Relaxed structures from a DFT study of F at the Σ5 (210)[001] symmetric tilt grain boundary in fcc Cu

They can include metastable forms and reference structures, such as a clean host or a free molecule. Learned potentials proposed many of the starting structures, and made any amorphous part.

A bicrystal and its third vector (Cu179F), relaxed in r2SCAN:
180
Lattice="10.727 0 0.0001 3.5757 7.9954 -0.0095 0.0001 -0.0295 24.6558" pbc="T T T"
Cu 2.677 3.897 0
Cu 6.257 3.898 -0.002
Cu 9.833 3.896 0.002
Cu 4.468 7.893 0
Cu 8.046 7.895 0.002
Cu 11.617 7.896 0.001
Cu 8.041 2.35 1.134
Cu 4.469 2.352 1.134
Cu 11.618 2.352 1.133
Cu 6.256 6.349 1.134
Cu 9.829 6.347 1.133
Cu 13.406 6.348 1.132
Cu 2.68 0.765 1.666
Cu 6.254 0.763 1.671
Cu 9.83 0.764 1.665
Cu 4.467 4.761 1.667
Cu 8.043 4.76 1.67
Cu 11.617 4.761 1.673
Cu 2.678 3.196 2.561
Cu 6.256 3.196 2.562
Cu 9.831 3.195 2.563
Cu 4.467 7.196 2.558
Cu 8.044 7.194 2.56
Cu 11.618 7.195 2.557
Cu 0.89 1.557 3.399
Cu 4.467 1.557 3.403
Cu 8.045 1.557 3.405
Cu 2.679 5.554 3.399
Cu 6.256 5.552 3.401
Cu 9.831 5.554 3.4
Cu 6.254 7.974 4.147
Cu 13.406 7.974 4.15
Cu 4.466 3.973 4.152
Cu 8.044 3.974 4.155
Cu 11.618 3.975 4.156
Cu 9.831 7.976 4.152
Cu 2.675 2.374 4.969
Cu 6.256 2.375 4.967
Cu 9.834 2.377 4.974
Cu 4.468 6.374 4.957
Cu 8.042 6.376 4.961
Cu 11.618 6.379 4.957
Cu 0.891 0.771 5.777
Cu 4.463 0.774 5.78
Cu 8.048 0.775 5.786
Cu 2.68 4.771 5.775
Cu 6.255 4.767 5.777
Cu 9.83 4.774 5.78
Cu 6.248 7.176 6.547
Cu 9.83 7.181 6.548
Cu 13.414 7.177 6.549
Cu 4.462 3.175 6.554
Cu 8.047 3.176 6.559
Cu 11.619 3.18 6.556
Cu 2.67 1.575 7.38
Cu 6.255 1.574 7.371
Cu 9.84 1.569 7.386
Cu 4.467 5.57 7.36
Cu 8.037 5.573 7.364
Cu 11.624 5.586 7.354
Cu 2.669 3.977 8.18
Cu 6.253 3.968 8.176
Cu 9.842 3.974 8.178
Cu 4.473 7.976 8.189
Cu 8.03 7.973 8.159
Cu 11.627 7.97 8.175
Cu 4.46 2.384 8.932
Cu 8.051 2.384 8.935
Cu 11.617 2.376 8.944
Cu 6.242 6.391 8.933
Cu 9.821 6.401 8.916
Cu 13.429 6.405 8.93
Cu 11.621 4.804 9.74
Cu 6.253 0.75 9.763
Cu 9.863 0.743 9.81
Cu 2.651 0.759 9.797
Cu 4.475 4.744 9.762
Cu 8.034 4.746 9.759
Cu 2.709 3.207 10.613
Cu 9.802 3.198 10.609
Cu 8.03 7.186 10.614
Cu 6.256 3.172 10.661
Cu 4.489 7.221 10.703
Cu 11.61 7.172 10.655
Cu 4.465 1.582 11.195
Cu 8.043 1.573 11.196
Cu 2.716 5.613 11.192
Cu 6.254 5.581 11.2
Cu 9.795 5.61 11.188
F 11.622 2.352 11.506
Cu 6.232 0.035 12.334
Cu 4.463 4.005 12.336
Cu 8.053 3.996 12.329
Cu 6.357 7.91 12.329
Cu 13.333 7.923 12.329
Cu 11.611 4.376 12.386
Cu 0.9 1.464 13.275
Cu 8.068 1.546 13.46
Cu 4.442 1.567 13.461
Cu 6.28 5.522 13.47
Cu 2.723 5.571 13.48
Cu 9.769 5.582 13.473
Cu 6.262 3.121 13.993
Cu 2.656 3.162 14.01
Cu 9.852 3.154 14.005
Cu 4.502 7.127 13.975
Cu 11.601 7.125 14.011
Cu 8.033 7.153 14.057
Cu 9.872 0.698 14.84
Cu 2.645 0.723 14.858
Cu 6.254 0.713 14.882
Cu 4.482 4.698 14.899
Cu 8.041 4.694 14.912
Cu 11.612 4.734 14.9
Cu 11.614 2.329 15.64
Cu 4.46 2.343 15.728
Cu 8.058 2.336 15.724
Cu 6.252 6.343 15.739
Cu 13.42 6.349 15.741
Cu 9.824 6.355 15.75
Cu 2.67 3.921 16.476
Cu 6.259 3.912 16.483
Cu 9.841 3.922 16.481
Cu 4.473 7.919 16.473
Cu 8.027 7.934 16.476
Cu 11.633 7.925 16.455
Cu 2.665 1.526 17.279
Cu 6.258 1.52 17.285
Cu 9.846 1.519 17.271
Cu 4.468 5.514 17.296
Cu 8.043 5.522 17.301
Cu 11.621 5.53 17.296
Cu 4.462 3.122 18.102
Cu 8.052 3.124 18.099
Cu 11.618 3.119 18.078
Cu 6.253 7.125 18.111
Cu 9.832 7.134 18.111
Cu 13.412 7.127 18.11
Cu 0.892 0.722 18.882
Cu 4.464 0.725 18.88
Cu 8.049 0.724 18.872
Cu 2.677 4.718 18.877
Cu 6.256 4.716 18.879
Cu 9.836 4.721 18.88
Cu 2.676 2.324 19.69
Cu 6.258 2.324 19.687
Cu 9.836 2.324 19.686
Cu 4.469 6.321 19.697
Cu 8.044 6.325 19.696
Cu 11.62 6.327 19.695
Cu 4.467 3.92 20.503
Cu 8.045 3.922 20.502
Cu 11.619 3.92 20.494
Cu 6.255 7.921 20.509
Cu 9.832 7.924 20.51
Cu 13.408 7.921 20.509
Cu 0.892 1.503 21.258
Cu 4.468 1.504 21.256
Cu 8.046 1.504 21.253
Cu 2.68 5.499 21.254
Cu 6.256 5.499 21.255
Cu 9.832 5.502 21.255
Cu 2.679 3.141 22.097
Cu 6.257 3.141 22.095
Cu 9.832 3.142 22.095
Cu 4.468 7.14 22.1
Cu 8.044 7.14 22.099
Cu 11.619 7.141 22.099
Cu 2.681 0.709 22.991
Cu 6.255 0.711 22.992
Cu 9.831 0.709 22.993
Cu 4.468 4.706 22.987
Cu 8.045 4.706 22.987
Cu 11.618 4.705 22.979
Cu 4.467 2.298 23.523
Cu 8.044 2.295 23.523
Cu 11.619 2.296 23.523
Cu 6.256 6.292 23.523
Cu 9.831 6.294 23.524
Cu 13.406 6.291 23.522

A bicrystal and its third vector (Cu180), relaxed in r2SCAN:
180
Lattice="10.727 0 0 3.5757 7.9954 0 0 0 24.6776" pbc="T T T"
Cu 2.682 3.909 0
Cu 6.258 3.909 0
Cu 9.834 3.909 0
Cu 4.47 7.907 0
Cu 8.046 7.907 0
Cu 11.621 7.907 0
Cu 4.469 2.364 1.133
Cu 8.045 2.364 1.133
Cu 11.621 2.364 1.133
Cu 6.257 6.362 1.133
Cu 9.833 6.362 1.133
Cu 13.408 6.362 1.133
Cu 2.681 0.777 1.67
Cu 6.257 0.777 1.67
Cu 9.833 0.777 1.67
Cu 4.469 4.775 1.67
Cu 8.045 4.775 1.67
Cu 11.621 4.775 1.67
Cu 2.682 3.212 2.561
Cu 6.257 3.212 2.561
Cu 9.833 3.212 2.561
Cu 4.47 7.21 2.561
Cu 8.045 7.21 2.561
Cu 11.621 7.21 2.561
Cu 0.894 1.575 3.403
Cu 4.47 1.575 3.403
Cu 8.045 1.575 3.403
Cu 2.682 5.572 3.403
Cu 6.257 5.572 3.403
Cu 9.833 5.572 3.403
Cu 4.469 3.995 4.155
Cu 8.045 3.995 4.155
Cu 11.621 3.995 4.155
Cu 6.257 7.992 4.155
Cu 9.833 7.992 4.155
Cu 13.409 7.992 4.155
Cu 2.682 2.398 4.966
Cu 6.258 2.398 4.966
Cu 9.833 2.398 4.966
Cu 4.47 6.396 4.966
Cu 8.045 6.396 4.966
Cu 11.621 6.396 4.966
Cu 0.894 0.796 5.782
Cu 4.47 0.796 5.782
Cu 8.045 0.796 5.782
Cu 2.682 4.794 5.782
Cu 6.257 4.794 5.782
Cu 9.833 4.794 5.782
Cu 4.47 3.202 6.557
Cu 8.045 3.202 6.557
Cu 11.621 3.202 6.557
Cu 6.257 7.199 6.557
Cu 9.833 7.199 6.557
Cu 13.409 7.199 6.557
Cu 2.682 1.6 7.372
Cu 6.257 1.6 7.372
Cu 9.833 1.6 7.372
Cu 4.469 5.597 7.372
Cu 8.045 5.597 7.372
Cu 11.621 5.597 7.372
Cu 0.894 0.003 8.184
Cu 4.47 0.003 8.184
Cu 8.045 0.003 8.184
Cu 2.682 4.001 8.184
Cu 6.258 4.001 8.184
Cu 9.833 4.001 8.184
Cu 4.47 2.423 8.936
Cu 8.045 2.423 8.936
Cu 11.621 2.423 8.936
Cu 6.257 6.421 8.936
Cu 9.833 6.421 8.936
Cu 13.409 6.421 8.936
Cu 2.682 0.785 9.778
Cu 6.257 0.785 9.778
Cu 9.833 0.785 9.778
Cu 4.47 4.783 9.778
Cu 8.045 4.783 9.778
Cu 11.621 4.783 9.778
Cu 2.682 3.221 10.668
Cu 6.258 3.221 10.668
Cu 9.833 3.221 10.668
Cu 4.47 7.218 10.668
Cu 8.045 7.218 10.668
Cu 11.621 7.218 10.668
Cu 0.894 1.634 11.206
Cu 4.47 1.634 11.206
Cu 8.046 1.634 11.206
Cu 2.682 5.631 11.206
Cu 6.258 5.631 11.206
Cu 9.833 5.631 11.206
Cu 2.681 0.088 12.339
Cu 6.257 0.088 12.339
Cu 9.833 0.088 12.339
Cu 4.469 4.086 12.339
Cu 8.045 4.086 12.339
Cu 11.62 4.086 12.339
Cu 0.894 1.634 13.472
Cu 4.47 1.634 13.472
Cu 8.046 1.634 13.472
Cu 2.682 5.631 13.472
Cu 6.258 5.631 13.472
Cu 9.833 5.631 13.472
Cu 2.682 3.221 14.009
Cu 6.258 3.221 14.009
Cu 9.833 3.221 14.009
Cu 4.47 7.218 14.009
Cu 8.045 7.218 14.009
Cu 11.621 7.218 14.009
Cu 2.682 0.785 14.899
Cu 6.257 0.785 14.899
Cu 9.833 0.785 14.899
Cu 4.47 4.783 14.899
Cu 8.045 4.783 14.899
Cu 11.621 4.783 14.899
Cu 4.47 2.423 15.741
Cu 8.045 2.423 15.741
Cu 11.621 2.423 15.741
Cu 6.257 6.421 15.741
Cu 9.833 6.421 15.741
Cu 13.409 6.421 15.741
Cu 0.894 0.003 16.493
Cu 4.47 0.003 16.493
Cu 8.045 0.003 16.493
Cu 2.682 4.001 16.493
Cu 6.258 4.001 16.493
Cu 9.833 4.001 16.493
Cu 2.682 1.6 17.305
Cu 6.257 1.6 17.305
Cu 9.833 1.6 17.305
Cu 4.469 5.597 17.305
Cu 8.045 5.597 17.305
Cu 11.621 5.597 17.305
Cu 4.47 3.202 18.121
Cu 8.045 3.202 18.121
Cu 11.621 3.202 18.121
Cu 6.257 7.199 18.121
Cu 9.833 7.199 18.121
Cu 13.409 7.199 18.121
Cu 0.894 0.796 18.896
Cu 4.47 0.796 18.896
Cu 8.045 0.796 18.896
Cu 2.682 4.794 18.896
Cu 6.257 4.794 18.896
Cu 9.833 4.794 18.896
Cu 2.682 2.398 19.711
Cu 6.258 2.398 19.711
Cu 9.833 2.398 19.711
Cu 4.47 6.396 19.711
Cu 8.045 6.396 19.711
Cu 11.621 6.396 19.711
Cu 4.469 3.995 20.523
Cu 8.045 3.995 20.523
Cu 11.621 3.995 20.523
Cu 6.257 7.992 20.523
Cu 9.833 7.992 20.523
Cu 13.409 7.992 20.523
Cu 0.894 1.575 21.275
Cu 4.47 1.575 21.275
Cu 8.045 1.575 21.275
Cu 2.682 5.572 21.275
Cu 6.257 5.572 21.275
Cu 9.833 5.572 21.275
Cu 2.682 3.212 22.117
Cu 6.257 3.212 22.117
Cu 9.833 3.212 22.117
Cu 4.47 7.21 22.117
Cu 8.045 7.21 22.117
Cu 11.621 7.21 22.117
Cu 2.681 0.777 23.007
Cu 6.257 0.777 23.007
Cu 9.833 0.777 23.007
Cu 4.469 4.775 23.007
Cu 8.045 4.775 23.007
Cu 11.621 4.775 23.007
Cu 4.469 2.364 23.545
Cu 8.045 2.364 23.545
Cu 11.621 2.364 23.545
Cu 6.257 6.362 23.545
Cu 9.833 6.362 23.545
Cu 13.408 6.362 23.545
